Relaxed crystal structures

K2UTe3 (C2/m), relaxed in r2SCAN+rVV10:
{"group": "C2/m", "cell": {"a": 7.994, "b": 13.905, "c": 8.506, "beta": 108.51}, "sites": [["K", "2a", 0, 0, 0], ["K", "2d", 0, 0.5, 0.5], ["K", "4g", 0, 0.3451, 0], ["U", "4h", 0, 0.1682, 0.5], ["Te", "4i", 0.2068, 0, 0.714], ["Te", "8j", 0.2426, 0.1827, 0.2829]]}

K2Y3Te4 (P-3m1), relaxed in r2SCAN+rVV10:
{"group": "P-3m1", "cell": {"a": 4.406, "c": 19.26}, "sites": [["Y", "1a", 0, 0, 0], ["Te", "2d", "1/3", "2/3", 0.0904], ["Y", "2d", "2/3", "1/3", 0.1812], ["Te", "2c", 0, 0, 0.2711], ["K", "2d", "1/3", "2/3", 0.3912]]}

KBa2Te2 (P4/nmm), relaxed in r2SCAN+rVV10:
{"group": "P4/nmm", "origin": 2, "cell": {"a": 4.936, "c": 20.567}, "sites": [["Ba", "2c", 0.25, 0.25, 0.748], ["Te", "2c", 0.25, 0.25, 0.9145], ["Ba", "2c", 0.25, 0.25, 0.085], ["Te", "2c", 0.25, 0.25, 0.2574], ["K", "2c", 0.25, 0.25, 0.4266]]}

KBa2Te2 (P4/nmm), relaxed in r2SCAN:
{"group": "P4/nmm", "origin": 2, "cell": {"a": 4.964, "c": 20.863}, "sites": [["Ba", "2c", 0.25, 0.25, 0.7497], ["Te", "2c", 0.25, 0.25, 0.9151], ["Ba", "2c", 0.25, 0.25, 0.0846], ["Te", "2c", 0.25, 0.25, 0.2554], ["K", "2c", 0.25, 0.25, 0.4245]]}

KLa2Te2 (P4/nmm), relaxed in r2SCAN:
{"group": "P4/nmm", "origin": 2, "cell": {"a": 4.524, "c": 20.934}, "sites": [["La", "2c", 0.25, 0.25, 0.7777], ["Te", "2c", 0.25, 0.25, 0.9304], ["La", "2c", 0.25, 0.25, 0.091], ["Te", "2c", 0.25, 0.25, 0.2485], ["K", "2c", 0.25, 0.25, 0.4136]]}

K2La3Te4 (P-3m1), relaxed in r2SCAN+rVV10:
{"group": "P-3m1", "cell": {"a": 4.613, "c": 19.768}, "sites": [["La", "1a", 0, 0, 0], ["Te", "2d", "1/3", "2/3", 0.0937], ["La", "2d", "2/3", "1/3", 0.1866], ["Te", "2c", 0, 0, 0.2799], ["K", "2d", "1/3", "2/3", 0.3902]]}

K2Ac3Te4 (P-3m1), relaxed in r2SCAN+rVV10:
{"group": "P-3m1", "cell": {"a": 4.742, "c": 20.086}, "sites": [["Ac", "1a", 0, 0, 0], ["Te", "2d", "1/3", "2/3", 0.0958], ["Ac", "2d", "2/3", "1/3", 0.191], ["Te", "2c", 0, 0, 0.286], ["K", "2d", "1/3", "2/3", 0.3921]]}

Rb5K2Te3 (Cmcm), relaxed in r2SCAN+rVV10:
{"group": "Cmcm", "cell": {"a": 5.959, "b": 58.747, "c": 5.954}, "sites": [["Te", "4c", 0, 0.2863, 0.25], ["Te", "4c", 0, 0.1411, 0.25], ["Te", "4c", 0, 0.4322, 0.25], ["Rb", "4c", 0, 0.75, 0.25], ["Rb", "4c", 0, 0.8225, 0.25], ["Rb", "4c", 0, 0.6774, 0.25], ["Rb", "4c", 0, 0.8952, 0.25], ["Rb", "4c", 0, 0.6049, 0.25], ["K", "4c", 0, 0.9659, 0.25], ["K", "4c", 0, 0.5344, 0.25]]}

K4Ba7Te8 (C2/m), relaxed in r2SCAN+rVV10:
{"group": "C2/m", "cell": {"a": 16.485, "b": 4.966, "c": 23.099, "beta": 89.02}, "sites": [["Ba", "2a", 0, 0, 0], ["Te", "4i", 0.6347, 0, 0.0464], ["Ba", "4i", 0.2698, 0, 0.091], ["Te", "4i", 0.9064, 0, 0.1361], ["Ba", "4i", 0.5412, 0, 0.1856], ["Te", "4i", 0.1771, 0, 0.2297], ["Ba", "4i", 0.8142, 0, 0.2689], ["Te", "4i", 0.4375, 0, 0.3203], ["K", "4i", 0.0688, 0, 0.3597], ["K", "4i", 0.3601, 0, 0.4574]]}

K2Ac3Te4 (P-3m1), relaxed in r2SCAN:
{"group": "P-3m1", "cell": {"a": 4.775, "c": 20.23}, "sites": [["Ac", "1a", 0, 0, 0], ["Te", "2d", "1/3", "2/3", 0.0953], ["Ac", "2d", "2/3", "1/3", 0.1897], ["Te", "2c", 0, 0, 0.2841], ["K", "2d", "1/3", "2/3", 0.3902]]}

Rb5K2Te3 (I4/mmm), relaxed in r2SCAN+rVV10:
{"group": "I4/mmm", "cell": {"a": 5.95, "c": 59.422}, "sites": [["K", "8g", 0, 0.5, 0.0368], ["Rb", "8g", 0, 0.5, 0.1063], ["Rb", "8g", 0, 0.5, 0.1782], ["Rb", "4d", 0, 0.5, 0.25], ["Te", "4e", 0, 0, 0.1421], ["Te", "4e", 0, 0, 0.286], ["Te", "4e", 0, 0, 0.4306]]}
